Relaxed point defects in V2O5 (Pnma)

Each is one defect in a periodic cell, named by the atoms that it adds and removes. Nearby atoms may have rearranged, and its site needn't be the most stable one. Unless it was free, the lattice is the bulk crystal's, which may come from another functional.

One V vacancy (O60V23, net moment 1 μB), relaxed in r2SCAN+rVV10:
83
Lattice="0 3.555 9.8471 -9.8957 -3.555 0 -19.7914 -17.7749 0" pbc="T T T"
V -6.098 -2.664 0.098
V -16.062 -13.327 0.171
V -16.163 -9.796 0.224
O -18.855 -15.159 0.305
O -25.444 -18.678 0.385
O -15.554 -11.568 0.378
O -9.288 -4.506 0.444
O -9.24 -8.012 0.512
O -5.769 -4.41 0.455
O -22.645 -15.102 1.131
V -19.018 -13.284 1.069
V -9.271 -6.142 1.076
O -12.839 -7.988 1.211
O -2.895 -0.912 1.175
O -18.752 -16.165 1.351
O -7.71 -2.479 1.448
O -17.304 -13.372 1.465
O -17.407 -9.83 1.457
O -19.795 -13.467 2.432
O -24.715 -16.874 2.493
O -14.898 -9.811 2.493
O -10.024 -6.159 2.479
O -5.119 -2.652 2.48
O -12.428 -9.803 3.512
O -12.494 -6.227 3.457
O -22.27 -16.881 3.566
O -27.636 -18.716 3.836
O -17.714 -11.594 3.776
V -14.205 -6.224 3.844
O -7.841 -4.387 3.764
V -24.008 -16.889 3.898
V -14.152 -9.786 3.88
O -24.095 -15.115 4.514
O -20.506 -11.575 4.515
O -14.239 -8 4.465
O -4.322 -0.9 4.483
O -20.532 -15.139 4.647
O -10.624 -4.431 4.564
V -11.16 -6.235 4.671
V -21.058 -13.342 4.779
V -1.286 0.869 4.899
V -18.565 -11.567 5.096
V -8.674 -4.453 5.095
V -28.464 -18.679 5.173
O -19.111 -13.347 5.313
O -9.207 -6.229 5.252
O -5.602 -2.67 5.35
O -25.363 -16.894 5.367
O -15.484 -9.784 5.356
O -9.231 -2.683 5.37
V -15.544 -11.559 5.977
V -15.555 -8.005 5.964
O -11.999 -6.243 5.997
V -5.636 -0.896 5.979
O -21.924 -13.299 6.09
O -2.187 0.828 6.186
O -17.268 -11.557 6.338
O -17.273 -8.022 6.333
O -7.348 -0.887 6.379
O -19.792 -11.593 7.347
O -24.699 -15.102 7.37
O -14.818 -7.996 7.357
O -4.878 -0.917 7.361
O -9.846 -4.483 7.467
O -9.75 -0.914 7.499
O -12.352 -7.838 8.412
O -22.177 -15.221 8.491
O -12.295 -4.595 8.521
O -26.8 -16.88 8.677
O -16.952 -9.773 8.721
O -7.093 -2.69 8.733
V -20.517 -11.641 8.753
V -10.558 -4.496 8.874
V -0.599 2.707 8.894
O -20.6 -13.308 9.266
O -4.282 0.854 9.404
O -24.02 -13.329 9.459
O -20.285 -9.877 9.464
O -14.222 -6.199 9.529
O -10.588 -2.747 9.461
V -23.455 -15.105 9.653
V -13.604 -7.98 9.66
V -13.616 -4.477 9.695
